Relaxed structures from a DFT study of one Pt atom on free-standing graphene with a 21.8° tilt boundary of pentagons and heptagons

They can include metastable forms and reference structures, such as a clean host or a free molecule. Learned potentials proposed many of the starting structures, and made any amorphous part.

A slab (C96Pt), relaxed in r2SCAN+rVV10:
97
Lattice="13.051 0 0 0 19.346 0 0 0 14" pbc="T T F"
C 6.979 6.588 5.75
C 4.22 7.154 5.732
C 2.806 7.299 5.72
C 9.332 7.297 5.729
C 6.506 7.961 5.713
C 13.032 7.961 5.729
C 5.116 8.287 5.711
C 11.641 8.287 5.729
C 2.322 8.569 5.679
C 8.85 8.567 5.678
C 0.969 8.957 5.691
C 7.493 8.958 5.681
C 3.175 9.673 5.67
C 4.561 9.673 5.692
C 9.701 9.673 5.673
C 11.087 9.673 5.705
C 0.969 10.389 5.693
C 7.493 10.389 5.681
C 2.322 10.777 5.682
C 8.85 10.779 5.678
C 5.116 11.059 5.712
C 11.641 11.06 5.729
C 6.506 11.386 5.713
C 13.032 11.385 5.73
C 2.806 12.047 5.722
C 9.332 12.049 5.729
C 4.22 12.193 5.733
C 6.523 4.157 5.834
C 3.739 4.738 5.812
C 2.321 4.942 5.818
C 8.842 4.934 5.838
C 6.061 5.512 5.783
C 12.586 5.515 5.822
C 4.678 5.807 5.772
C 11.205 5.804 5.812
C 1.848 6.264 5.766
C 8.373 6.258 5.768
C 0.454 6.592 5.767
C 10.746 7.151 5.752
C 10.746 12.196 5.752
C 0.454 12.755 5.768
C 6.979 12.759 5.75
C 1.848 13.082 5.768
C 8.373 13.089 5.768
C 4.678 13.54 5.773
C 11.205 13.542 5.813
C 6.061 13.835 5.784
C 12.586 13.831 5.822
C 2.321 14.404 5.819
C 8.842 14.412 5.838
C 3.739 14.609 5.813
C 6.523 15.189 5.834
C 5.084 0.722 5.932
C 3.734 1.107 5.943
C 6.072 1.709 5.911
C 3.251 2.379 5.905
C 1.84 2.526 5.923
C 5.602 3.082 5.867
C 4.21 3.411 5.857
C 1.382 3.869 5.88
C 7.905 3.862 5.87
C 0 4.163 5.891
C 10.268 4.727 5.873
C 10.268 14.62 5.873
C 0 15.183 5.891
C 1.382 15.477 5.881
C 7.905 15.485 5.871
C 4.21 15.935 5.858
C 5.602 16.264 5.867
C 1.84 16.82 5.924
C 3.251 16.968 5.906
C 6.072 17.637 5.912
C 3.734 18.24 5.945
C 5.084 18.624 5.933
C 1.496 0 6.014
C 2.878 0 5.971
C 8.019 0 6.041
C 0.94 1.393 6.011
C 7.469 1.38 5.965
C 8.361 2.514 5.962
C 12.135 3.087 6.001
C 10.735 3.411 5.99
C 10.736 15.935 5.991
C 12.135 16.259 6.001
C 8.361 16.833 5.962
C 0.94 17.954 6.011
C 7.469 17.966 5.965
C 12.619 1.734 6.117
C 9.773 2.37 6.073
C 9.773 16.976 6.074
C 12.619 17.612 6.117
C 9.406 0 6.21
C 10.242 1.113 6.267
C 10.241 18.233 6.269
C 11.626 0.74 6.413
C 11.626 18.607 6.414
Pt 11.84 0 8.329

A slab (C96Pt), relaxed in r2SCAN+rVV10:
97
Lattice="13.051 0 0 0 19.346 0 0 0 14" pbc="T T F"
C 2.318 8.568 5.811
C 8.843 8.569 5.819
C 0.963 8.955 5.82
C 7.488 8.954 5.816
C 3.169 9.671 5.783
C 4.555 9.672 5.814
C 9.693 9.673 5.801
C 11.08 9.673 5.834
C 0.963 10.39 5.802
C 7.488 10.391 5.797
C 2.317 10.776 5.781
C 8.841 10.777 5.791
C 5.109 11.057 5.824
C 11.634 11.057 5.846
C 6.502 11.383 5.822
C 13.028 11.383 5.843
C 2.802 12.045 5.825
C 9.326 12.048 5.829
C 4.216 12.19 5.84
C 6.975 12.756 5.848
C 1.847 6.267 5.942
C 8.372 6.265 5.92
C 0.452 6.594 5.933
C 6.978 6.591 5.909
C 4.218 7.156 5.894
C 10.743 7.158 5.903
C 2.804 7.3 5.879
C 9.328 7.299 5.879
C 6.504 7.963 5.861
C 13.029 7.965 5.877
C 5.109 8.289 5.856
C 11.635 8.29 5.874
C 10.74 12.191 5.857
C 0.452 12.753 5.882
C 1.845 13.077 5.881
C 8.368 13.082 5.857
C 4.676 13.537 5.884
C 11.198 13.537 5.906
C 6.058 13.832 5.886
C 12.584 13.83 5.932
C 2.32 14.399 5.95
C 8.839 14.407 5.905
C 3.739 14.608 5.942
C 10.26 14.607 5.931
C 6.521 15.187 5.929
C 7.905 15.479 5.935
C 8.029 0.002 6.023
C 9.416 0.001 6.024
C 10.272 1.106 6.049
C 7.478 1.388 6.035
C 9.785 2.378 6.036
C 8.371 2.521 6.021
C 10.739 3.416 6.032
C 7.911 3.869 5.999
C 0 4.167 6.044
C 6.526 4.161 6.002
C 3.743 4.74 6.013
C 10.266 4.741 5.987
C 2.32 4.946 6.013
C 8.845 4.941 5.97
C 6.062 5.516 5.957
C 12.586 5.52 5.981
C 4.678 5.808 5.953
C 11.202 5.811 5.959
C 13.046 15.179 6.006
C 1.385 15.466 6.03
C 4.212 15.933 6.005
C 10.73 15.93 5.989
C 5.606 16.262 5.986
C 12.121 16.252 6.043
C 8.363 16.828 5.975
C 9.777 16.97 5.995
C 6.079 17.637 6.032
C 7.473 17.963 6.004
C 10.261 18.241 6.02
C 11.623 0.72 6.083
C 6.086 1.713 6.08
C 12.604 1.723 6.116
C 1.845 2.536 6.149
C 5.611 3.087 6.058
C 12.131 3.093 6.067
C 4.216 3.414 6.08
C 1.385 3.88 6.07
C 1.858 16.794 6.142
C 3.256 16.963 6.113
C 12.579 17.619 6.124
C 5.098 18.629 6.125
C 11.616 18.624 6.068
C 5.105 0.72 6.154
C 3.753 1.11 6.235
C 0.945 1.423 6.187
C 3.263 2.382 6.168
C 3.743 18.244 6.191
C 1.497 0.026 6.336
C 2.912 0.004 6.288
C 0.938 17.936 6.288
Pt 1.082 18.634 8.219

A slab (C96Pt), relaxed in r2SCAN+rVV10:
97
Lattice="13.051 0 0 0 19.346 0 0 0 14" pbc="T T F"
C 2.305 8.564 5.834
C 3.157 9.667 5.838
C 10.25 1.098 5.937
C 9.765 2.369 5.941
C 8.352 2.511 5.936
C 7.893 3.86 5.921
C 6.51 4.152 5.922
C 3.727 4.731 5.942
C 10.248 4.732 5.926
C 2.308 4.94 5.95
C 8.827 4.932 5.907
C 6.046 5.508 5.899
C 12.572 5.508 5.937
C 4.664 5.802 5.9
C 11.187 5.802 5.918
C 1.833 6.262 5.901
C 8.356 6.257 5.884
C 0.44 6.586 5.904
C 6.963 6.584 5.879
C 4.205 7.15 5.873
C 10.728 7.149 5.891
C 2.791 7.295 5.862
C 9.314 7.291 5.874
C 6.49 7.956 5.869
C 13.016 7.957 5.88
C 5.098 8.282 5.867
C 11.622 8.282 5.887
C 8.829 8.562 5.859
C 0.952 8.949 5.85
C 7.477 8.948 5.862
C 4.543 9.667 5.862
C 9.681 9.666 5.87
C 11.068 9.666 5.885
C 0.952 10.384 5.866
C 7.477 10.384 5.878
C 2.306 10.771 5.859
C 8.831 10.77 5.884
C 11.623 11.049 5.909
C 5.098 11.05 5.895
C 6.492 11.376 5.903
C 13.017 11.374 5.908
C 2.792 12.039 5.91
C 9.316 12.04 5.919
C 4.206 12.182 5.921
C 10.731 12.181 5.931
C 0.441 12.745 5.948
C 6.966 12.748 5.934
C 8.36 13.075 5.941
C 9.404 19.338 5.937
C 11.605 0.715 5.987
C 7.461 1.376 5.958
C 6.068 1.702 5.996
C 5.594 3.077 5.966
C 12.109 3.086 6.006
C 4.201 3.406 5.988
C 10.718 3.409 5.956
C 1.373 3.873 6.012
C 13.035 4.16 5.99
C 1.835 13.072 5.955
C 4.666 13.531 5.962
C 11.19 13.528 5.963
C 6.05 13.823 5.962
C 12.574 13.82 5.979
C 2.309 14.394 6.005
C 8.833 14.399 5.964
C 3.731 14.6 6.004
C 10.255 14.598 5.974
C 6.515 15.178 5.986
C 13.039 15.172 6.021
C 1.373 15.46 6.045
C 7.899 15.471 5.976
C 4.204 15.926 6.05
C 10.727 15.923 5.992
C 12.119 16.247 6.023
C 5.599 16.253 6.026
C 8.359 16.819 5.975
C 9.773 16.961 5.975
C 6.075 17.627 6.035
C 7.466 17.951 5.984
C 10.26 18.234 5.962
C 11.612 18.619 5.999
C 8.018 19.337 5.96
C 5.086 0.71 6.079
C 3.731 1.095 6.144
C 12.567 1.719 6.067
C 3.244 2.375 6.08
C 1.846 2.544 6.109
C 1.833 16.804 6.107
C 3.251 16.958 6.122
C 12.593 17.617 6.054
C 0.933 17.917 6.134
C 5.093 18.619 6.102
C 0.924 1.401 6.239
C 3.741 18.23 6.178
C 2.9 19.335 6.232
C 1.485 19.313 6.281
Pt 1.056 0.695 8.166

A slab (C96Pt), relaxed in r2SCAN+rVV10:
97
Lattice="13.051 0 0 0 19.346 0 0 0 14" pbc="T T F"
C 2.318 8.567 5.636
C 8.843 8.568 5.643
C 0.965 8.955 5.649
C 3.17 9.673 5.622
C 9.695 9.673 5.63
C 0.965 10.392 5.645
C 7.488 10.392 5.647
C 2.318 10.78 5.631
C 8.843 10.779 5.637
C 4.216 7.15 5.729
C 10.742 7.154 5.735
C 2.803 7.295 5.705
C 9.328 7.297 5.71
C 6.503 7.96 5.701
C 13.03 7.961 5.704
C 5.11 8.285 5.698
C 11.636 8.287 5.704
C 7.488 8.955 5.651
C 4.556 9.673 5.662
C 11.082 9.673 5.669
C 5.11 11.062 5.692
C 11.636 11.06 5.698
C 6.503 11.387 5.694
C 13.03 11.386 5.697
C 9.328 12.05 5.699
C 2.803 12.052 5.694
C 4.216 12.198 5.719
C 10.742 12.194 5.725
C 0.452 12.759 5.749
C 6.976 12.761 5.747
C 8.842 4.937 5.849
C 6.059 5.51 5.822
C 12.585 5.513 5.823
C 4.675 5.8 5.802
C 11.202 5.806 5.804
C 1.847 6.259 5.771
C 8.37 6.26 5.77
C 0.452 6.588 5.761
C 6.976 6.587 5.758
C 1.847 13.088 5.758
C 8.37 13.087 5.757
C 4.675 13.547 5.789
C 11.202 13.542 5.791
C 6.059 13.837 5.809
C 12.585 13.835 5.81
C 2.32 14.412 5.85
C 8.842 14.41 5.835
C 10.264 14.612 5.848
C 10.735 3.413 5.948
C 1.384 3.864 5.941
C 7.906 3.865 5.917
C 6.523 4.157 5.909
C 13.049 4.159 5.908
C 3.74 4.729 5.876
C 10.264 4.735 5.862
C 2.32 4.936 5.864
C 3.74 14.619 5.861
C 6.523 15.191 5.895
C 13.049 15.188 5.895
C 1.384 15.483 5.928
C 7.906 15.483 5.904
C 10.736 15.935 5.935
C 9.779 2.374 6.016
C 8.365 2.518 5.992
C 5.606 3.081 6.012
C 12.129 3.089 5.973
C 4.212 3.404 6.005
C 4.212 15.943 5.992
C 5.606 16.267 6
C 12.129 16.259 5.962
C 8.365 16.83 5.982
C 9.779 16.973 6.006
C 7.47 17.963 6.045
C 8.026 0.001 6.08
C 9.412 0 6.106
C 11.62 0.717 6.104
C 10.265 1.106 6.097
C 0.937 1.409 6.134
C 7.47 1.384 6.051
C 6.079 1.712 6.104
C 12.603 1.719 6.06
C 1.842 2.523 6.077
C 1.842 16.824 6.067
C 6.079 17.636 6.097
C 12.603 17.629 6.053
C 0.937 17.938 6.128
C 10.265 18.241 6.092
C 11.62 18.63 6.101
C 3.261 2.373 6.166
C 3.261 16.973 6.155
C 5.093 0.724 6.282
C 5.093 18.622 6.278
C 1.462 0 6.377
C 3.756 1.122 6.396
C 3.755 18.224 6.39
C 2.897 -0.001 6.582
Pt 1.905 19.341 8.378

A slab (C96Pt), relaxed in r2SCAN+rVV10:
97
Lattice="13.051 0 0 0 19.346 0 0 0 14" pbc="T T F"
C 2.316 8.564 5.622
C 8.841 8.565 5.633
C 0.963 8.95 5.626
C 7.486 8.951 5.634
C 3.166 9.67 5.592
C 4.553 9.67 5.629
C 9.691 9.671 5.607
C 11.079 9.671 5.638
C 0.963 10.392 5.599
C 7.486 10.39 5.612
C 2.315 10.777 5.579
C 8.839 10.777 5.599
C 5.107 11.06 5.635
C 11.633 11.059 5.644
C 6.5 11.385 5.638
C 13.028 11.384 5.633
C 9.325 12.049 5.64
C 2.801 12.051 5.613
C 4.214 12.195 5.637
C 4.215 7.146 5.726
C 10.742 7.153 5.727
C 2.801 7.292 5.703
C 9.327 7.295 5.706
C 6.501 7.957 5.691
C 13.029 7.96 5.688
C 5.107 8.282 5.682
C 11.633 8.287 5.684
C 10.74 12.192 5.66
C 0.452 12.76 5.658
C 6.975 12.761 5.67
C 1.845 13.087 5.653
C 8.369 13.087 5.683
C 4.673 13.546 5.682
C 11.2 13.542 5.707
C 6.057 13.838 5.707
C 12.585 13.836 5.711
C 2.318 14.415 5.712
C 3.738 14.619 5.722
C 8.846 4.937 5.849
C 6.059 5.507 5.831
C 12.586 5.512 5.817
C 4.673 5.797 5.812
C 11.203 5.806 5.798
C 1.846 6.259 5.775
C 8.372 6.258 5.771
C 0.453 6.587 5.756
C 6.975 6.582 5.758
C 8.842 14.412 5.754
C 10.265 14.613 5.763
C -0.001 15.191 5.774
C 6.521 15.193 5.784
C 1.383 15.485 5.779
C 7.906 15.483 5.818
C 4.21 15.948 5.814
C 10.738 15.937 5.845
C 10.742 3.411 5.933
C 1.385 3.866 5.945
C 7.91 3.863 5.919
C 0 4.158 5.9
C 6.523 4.152 5.923
C 3.738 4.726 5.9
C 10.267 4.735 5.856
C 2.319 4.934 5.878
C 5.604 16.268 5.855
C 12.133 16.264 5.85
C 1.844 16.833 5.877
C 8.366 16.829 5.915
C 3.256 16.981 5.906
C 9.78 16.971 5.93
C 12.608 17.637 5.934
C 11.622 0.717 6.038
C 7.474 1.386 6.047
C 12.613 1.71 6.019
C 9.785 2.376 5.989
C 8.373 2.521 5.978
C 12.135 3.085 5.956
C 6.077 17.638 5.993
C 0.951 17.963 5.957
C 7.475 17.964 5.992
C 10.267 18.239 6.019
C 11.622 18.627 6.013
C 8.029 19.341 6.049
C 10.27 1.104 6.051
C 0.947 1.386 6.083
C 1.846 2.521 6.084
C 5.613 3.077 6.056
C 4.204 3.4 6.06
C 3.739 18.249 6.103
C 1.505 19.341 6.113
C 9.417 19.344 6.057
C 6.101 1.722 6.168
C 3.248 2.388 6.231
C 5.095 18.613 6.163
C 2.879 19.334 6.282
C 5.124 0.704 6.46
C 3.722 1.108 6.538
Pt 4.58 0.949 8.421

A slab (C96Pt), relaxed in r2SCAN+rVV10:
97
Lattice="13.051 0 0 0 19.346 0 0 0 14" pbc="T T F"
C 2.325 8.61 5.579
C 0.971 8.996 5.628
C 3.182 9.712 5.634
C 12.571 5.566 5.746
C 1.841 6.312 5.703
C 0.446 6.638 5.701
C 4.213 7.185 5.738
C 2.803 7.339 5.656
C 9.314 7.333 5.748
C 13.027 8.007 5.692
C 8.837 8.607 5.738
C 0.977 10.425 5.723
C 2.334 10.813 5.717
C 12.104 3.152 5.84
C 10.702 3.452 5.843
C 1.37 3.937 5.835
C 13.033 4.222 5.795
C 3.728 4.761 5.843
C 10.239 4.77 5.808
C 2.313 4.991 5.79
C 8.815 4.966 5.844
C 4.664 5.832 5.812
C 11.185 5.847 5.759
C 8.354 6.294 5.796
C 6.962 6.617 5.81
C 10.731 7.192 5.751
C 6.497 7.994 5.792
C 5.108 8.319 5.771
C 11.633 8.326 5.754
C 7.484 8.994 5.782
C 4.564 9.71 5.767
C 9.694 9.71 5.793
C 11.08 9.706 5.823
C 12.581 1.809 5.936
C 9.734 2.407 5.941
C 7.875 3.892 5.941
C 6.494 4.177 5.946
C 6.043 5.537 5.857
C 7.492 10.429 5.879
C 8.85 10.815 5.897
C 5.123 11.089 5.943
C 13.04 11.391 5.948
C 11.584 0.817 6.009
C 10.219 1.147 6.017
C 0.926 1.512 6.039
C 8.323 2.541 6.025
C 1.831 2.609 5.967
C 5.579 3.091 6.037
C 4.19 3.425 5.972
C 11.644 11.075 5.976
C 6.516 11.418 6.008
C 2.827 12.058 5.964
C 3.227 2.4 6.063
C 9.338 12.071 6.096
C 4.236 12.215 6.062
C 9.424 0.013 6.247
C 7.446 1.396 6.185
C 6.038 1.706 6.193
C 10.752 12.205 6.157
C 0.472 12.732 6.178
C 6.996 12.786 6.184
C 1.869 13.057 6.194
C 8.39 13.11 6.241
C 11.676 18.794 6.214
C 8.03 0.017 6.326
C 1.416 0.184 6.285
C 3.675 1.117 6.311
C 4.7 13.552 6.315
C 6.087 13.854 6.34
C 5.034 0.722 6.362
C 11.212 13.518 6.431
C 8.862 14.424 6.444
C 10.339 18.285 6.424
C 2.788 0.04 6.507
C 12.604 13.764 6.478
C 2.357 14.327 6.535
C 6.548 15.208 6.488
C 7.937 15.508 6.527
C 7.473 17.987 6.498
C 3.773 14.588 6.567
C 10.284 14.61 6.597
C 5.619 16.274 6.617
C 8.406 16.863 6.585
C 6.064 17.658 6.585
Pt 0.27 17.928 6.63
C 5.024 18.63 6.581
C 9.849 17.013 6.683
C 4.237 15.927 6.773
C 3.654 18.242 6.768
C 0.037 15.023 6.886
C 1.428 15.288 6.938
C 10.748 15.904 6.898
C 3.281 16.935 7.052
C 12.146 16.052 7.313
C 1.928 16.543 7.456
C 12.758 16.799 8.398
C 1.021 17.055 8.421

A slab (C96Pt), relaxed in r2SCAN+rVV10:
97
Lattice="13.051 0 0 0 19.346 0 0 0 14" pbc="T T F"
Pt 12.323 18.084 5.68
C 11.621 18.639 7.51
C 10.24 18.236 7.606
C 9.409 -0.002 7.704
C 11.614 0.744 7.705
C 12.626 17.611 7.686
C 10.265 1.109 7.753
C 12.604 1.716 7.845
C 9.777 16.973 7.817
C 1.508 0.001 7.879
C 2.897 0.002 7.9
C 8.025 -0.001 7.855
C 5.099 0.721 7.929
C 3.745 1.107 7.911
C 0.95 1.385 7.884
C 7.477 1.385 7.937
C 3.257 2.377 7.947
C 9.781 2.377 7.905
C 1.841 2.518 7.944
C 12.131 3.087 7.95
C 10.739 15.933 7.935
C 12.127 16.237 7.897
C 8.369 16.831 7.942
C 0.972 17.962 7.875
C 7.477 17.965 7.927
C 3.746 18.243 7.935
C 5.1 18.628 7.944
C 6.082 1.712 7.963
C 8.368 2.519 7.963
C 5.607 3.086 8.008
C 4.212 3.412 8.008
C 10.737 3.409 7.978
C 1.381 3.867 8.011
C 7.908 3.866 8.045
C 13.048 4.161 8.028
C 13.048 15.18 8.032
C 1.384 15.478 8.042
C 1.849 16.828 7.981
C 3.262 16.972 7.998
C 6.081 17.637 7.983
C 6.523 4.16 8.063
C 3.739 4.737 8.074
C 10.264 4.736 8.078
C 2.316 4.937 8.078
C 8.843 4.937 8.099
C 6.059 5.514 8.127
C 12.584 5.513 8.11
C 4.674 5.807 8.135
C 11.198 5.805 8.133
C 12.584 13.829 8.133
C 2.316 14.413 8.127
C 8.843 14.413 8.116
C 3.741 14.613 8.132
C 10.266 14.614 8.081
C 6.527 15.191 8.103
C 7.91 15.483 8.061
C 4.216 15.937 8.065
C 5.609 16.265 8.05
C 1.844 6.262 8.156
C 8.37 6.262 8.176
C 0.45 6.588 8.169
C 6.976 6.589 8.185
C 4.214 7.155 8.2
C 10.739 7.155 8.205
C 2.8 7.296 8.219
C 9.325 7.297 8.232
C 6.502 7.963 8.24
C 13.027 7.963 8.229
C 5.106 8.289 8.239
C 11.631 8.288 8.236
C 4.215 12.194 8.242
C 10.74 12.193 8.23
C 0.451 12.756 8.206
C 6.977 12.761 8.224
C 1.844 13.084 8.202
C 8.371 13.088 8.208
C 4.675 13.543 8.188
C 11.2 13.542 8.153
C 6.06 13.837 8.175
C 2.314 8.567 8.289
C 8.839 8.568 8.302
C 0.96 8.952 8.283
C 7.486 8.954 8.296
C 3.165 9.673 8.312
C 4.552 9.673 8.279
C 9.69 9.674 8.319
C 11.077 9.673 8.278
C 0.961 10.393 8.297
C 7.486 10.395 8.309
C 2.313 10.779 8.313
C 8.839 10.781 8.32
C 5.106 11.061 8.264
C 11.631 11.059 8.254
C 6.502 11.387 8.267
C 13.027 11.383 8.254
C 2.8 12.051 8.262
C 9.326 12.051 8.262

A slab (C96Pt), relaxed in r2SCAN+rVV10:
97
Lattice="13.051 0 0 0 19.346 0 0 0 14" pbc="T T F"
C 2.343 8.591 5.445
C 0.983 8.972 5.462
C 3.183 9.703 5.519
C 0.973 10.406 5.545
C 2.836 7.327 5.6
C 13.041 7.995 5.585
C 11.635 8.307 5.64
C 8.833 8.577 5.616
C 9.673 9.689 5.572
C 11.063 9.685 5.612
C 2.325 10.807 5.586
C 8.813 10.797 5.644
C 1.879 6.311 5.725
C 0.475 6.634 5.705
C 4.244 7.163 5.743
C 10.744 7.17 5.744
C 9.328 7.306 5.738
C 7.479 8.962 5.686
C 4.559 9.695 5.7
C 7.463 10.41 5.71
C 11.616 11.059 5.716
C 13.02 11.366 5.733
C 6.512 7.963 5.788
C 5.12 8.301 5.751
C 9.288 12.064 5.811
C 12.604 5.584 5.912
C 4.716 5.81 5.923
C 11.208 5.833 5.916
C 8.388 6.266 5.907
C 6.997 6.585 5.895
C 5.094 11.083 5.88
C 6.482 11.403 5.888
C 2.796 12.054 5.888
C 10.708 12.188 5.851
C 3.787 4.754 6.049
C 2.368 5.015 5.974
C 6.099 5.5 6.018
C 4.201 12.214 6.018
C 0.44 12.703 6.003
C 6.939 12.778 6.05
C 8.327 13.092 6.023
C 10.279 4.763 6.147
C 8.865 4.946 6.12
C 1.833 13.05 6.118
C 11.158 13.499 6.134
C 1.427 4.016 6.238
C 6.574 4.14 6.23
C 0.033 4.287 6.195
C 4.267 3.43 6.323
C 7.965 3.854 6.316
C 4.647 13.557 6.294
C 12.557 13.72 6.259
C 6.031 13.852 6.292
C 8.784 14.4 6.276
C 5.657 3.07 6.401
C 10.198 14.556 6.359
C 10.754 3.477 6.497
C 2.297 14.329 6.518
C 6.483 15.208 6.516
C 7.876 15.486 6.517
C 3.299 2.456 6.609
C 8.442 2.514 6.622
C 1.913 2.751 6.615
C 12.159 3.279 6.553
C 3.71 14.601 6.578
C 6.114 1.684 6.669
C 13.017 14.956 6.742
C 7.547 1.376 6.775
C 9.864 2.397 6.81
C 10.65 15.786 6.84
C 5.567 16.275 6.786
C 8.358 16.818 6.81
C 5.074 0.729 6.885
C 3.723 1.169 6.916
C 1.344 15.294 6.899
C 4.158 15.937 6.89
C 6.046 17.66 6.921
C 7.49 17.98 6.909
C 8.148 0.007 7.026
C 1.015 1.802 7.081
C 12.653 2.1 7.119
C 12.033 15.871 7.12
C 9.763 16.899 7.063
C 5.016 18.631 7.079
C 2.819 0.131 7.294
C 3.185 16.922 7.284
C 3.631 18.262 7.325
C 9.556 0.007 7.37
C 10.403 1.197 7.363
C 1.498 0.545 7.526
C 1.774 16.552 7.461
C 10.297 18.123 7.537
C 11.787 1.188 7.722
C 12.467 16.94 7.848
C 0.778 17.293 8.123
C 11.583 18.007 8.088
Pt 13.042 19.165 8.555

A slab (C96Pt), relaxed in r2SCAN+rVV10:
97
Lattice="13.051 0 0 0 19.346 0 0 0 14" pbc="T T F"
C 8.018 0.005 5.909
C 9.405 0.005 5.88
C 11.612 0.724 5.939
C 10.261 1.109 5.895
C 7.467 1.392 5.926
C 9.774 2.382 5.916
C 8.36 2.525 5.922
C 10.727 3.42 5.947
C 7.9 3.872 5.939
C 8.833 4.944 5.948
C 8.352 16.832 5.936
C 9.765 16.974 5.937
C 7.462 17.967 5.931
C 10.251 18.244 5.899
C 11.605 18.628 5.946
C 5.093 0.724 6.011
C 6.075 1.717 5.964
C 12.592 1.726 5.997
C 3.251 2.385 6.043
C 1.833 2.539 6.043
C 5.6 3.091 5.97
C 12.119 3.097 5.976
C 4.205 3.418 5.994
C 1.372 3.883 6.006
C 6.515 4.165 5.952
C 13.038 4.171 5.991
C 3.731 4.744 5.98
C 10.255 4.745 5.955
C 2.309 4.949 5.988
C 6.05 5.52 5.958
C 12.574 5.524 5.98
C 4.666 5.813 5.965
C 11.19 5.815 5.97
C 1.835 6.272 5.977
C 8.36 6.269 5.958
C 0.441 6.598 5.979
C 6.967 6.595 5.958
C 4.206 7.161 5.964
C 10.731 7.162 5.973
C 2.793 7.305 5.968
C 9.317 7.304 5.968
C 6.492 7.968 5.962
C 13.017 7.97 5.978
C 5.098 8.294 5.962
C 11.623 8.295 5.979
C 2.306 8.574 5.967
C 8.831 8.574 5.974
C 0.952 8.96 5.974
C 7.477 8.959 5.969
C 3.157 9.677 5.965
C 4.544 9.677 5.965
C 9.681 9.678 5.981
C 11.068 9.678 5.983
C 0.952 10.395 5.979
C 7.477 10.395 5.972
C 2.305 10.78 5.973
C 8.829 10.781 5.979
C 5.098 11.061 5.968
C 11.622 11.061 5.989
C 6.49 11.387 5.969
C 13.016 11.386 5.99
C 2.791 12.048 5.979
C 9.314 12.052 5.98
C 4.205 12.193 5.974
C 10.728 12.195 5.989
C 0.44 12.757 6.001
C 6.964 12.759 5.967
C 1.833 13.081 5.996
C 8.356 13.086 5.971
C 4.665 13.54 5.976
C 11.187 13.542 5.996
C 6.046 13.835 5.966
C 12.572 13.835 6.011
C 2.309 14.403 6.011
C 8.827 14.411 5.967
C 3.728 14.611 5.995
C 10.248 14.611 5.982
C 6.51 15.19 5.959
C 13.034 15.184 6.034
C 1.373 15.471 6.047
C 7.893 15.483 5.953
C 4.201 15.936 5.998
C 10.718 15.935 5.981
C 5.594 16.266 5.969
C 12.109 16.258 6.023
C 6.068 17.641 5.962
C 5.086 18.634 6.004
C 2.9 0.011 6.134
C 3.74 1.114 6.074
C 0.933 1.427 6.071
C 1.846 16.802 6.102
C 3.244 16.969 6.053
C 12.566 17.626 6.05
C 3.73 18.25 6.066
C 1.487 0.033 6.213
C 0.925 17.947 6.21
Pt 1.078 18.689 8.12

A slab (C96), relaxed in r2SCAN+rVV10:
96
Lattice="13.051 0 0 0 19.346 0 0 0 14" pbc="T T F"
C 9.328 7.299 6.949
C 2.317 8.569 6.947
C 8.842 8.569 6.946
C 1.502 0.001 7.031
C 2.889 0.001 7.045
C 8.027 0.001 7.022
C 9.414 0.001 7.021
C 5.094 0.719 7.033
C 11.619 0.719 7.013
C 3.74 1.105 7.032
C 10.266 1.105 7.01
C 0.948 1.385 7.011
C 7.473 1.385 7.009
C 6.08 1.711 7.011
C 12.605 1.711 7.002
C 3.255 2.376 7.007
C 9.78 2.375 6.993
C 1.841 2.519 6.999
C 8.366 2.519 6.992
C 5.606 3.084 6.993
C 12.131 3.084 6.984
C 4.212 3.411 6.989
C 10.738 3.411 6.979
C 1.381 3.867 6.979
C 7.907 3.867 6.977
C 6.523 4.16 6.977
C 13.049 4.16 6.973
C 3.74 4.736 6.972
C 10.265 4.736 6.965
C 2.317 4.938 6.969
C 8.843 4.938 6.965
C 6.059 5.514 6.965
C 12.585 5.514 6.961
C 4.676 5.807 6.963
C 11.201 5.807 6.958
C 1.845 6.263 6.957
C 8.37 6.263 6.955
C 0.451 6.59 6.955
C 6.977 6.59 6.957
C 4.216 7.155 6.957
C 10.742 7.155 6.952
C 2.802 7.299 6.952
C 6.503 7.963 6.956
C 13.028 7.963 6.953
C 5.109 8.289 6.959
C 11.635 8.289 6.955
C 0.963 8.956 6.952
C 7.488 8.956 6.953
C 3.168 9.674 6.956
C 4.555 9.674 6.965
C 9.694 9.674 6.953
C 11.08 9.674 6.961
C 0.963 10.392 6.965
C 7.488 10.392 6.966
C 2.317 10.778 6.968
C 8.842 10.778 6.966
C 5.109 11.058 6.984
C 11.635 11.058 6.979
C 6.502 11.384 6.985
C 13.028 11.384 6.983
C 2.802 12.049 6.993
C 9.328 12.049 6.989
C 4.216 12.192 6.999
C 10.742 12.192 6.994
C 0.451 12.757 7.003
C 6.977 12.757 7.005
C 1.845 13.084 7.01
C 8.37 13.084 7.007
C 4.676 13.54 7.018
C 11.201 13.54 7.012
C 6.059 13.833 7.02
C 12.585 13.833 7.016
C 2.317 14.409 7.028
C 8.843 14.409 7.022
C 3.74 14.611 7.031
C 10.265 14.611 7.022
C 6.523 15.187 7.032
C 13.049 15.187 7.028
C 1.381 15.48 7.034
C 7.907 15.48 7.03
C 4.212 15.936 7.042
C 10.738 15.936 7.029
C 5.606 16.263 7.04
C 12.131 16.263 7.031
C 1.841 16.828 7.041
C 8.366 16.828 7.032
C 3.255 16.972 7.048
C 9.78 16.972 7.031
C 6.08 17.636 7.041
C 12.605 17.636 7.03
C 0.948 17.962 7.034
C 7.473 17.962 7.032
C 10.266 18.242 7.028
C 5.094 18.629 7.047
C 11.619 18.629 7.025
C 3.74 18.242 7.054
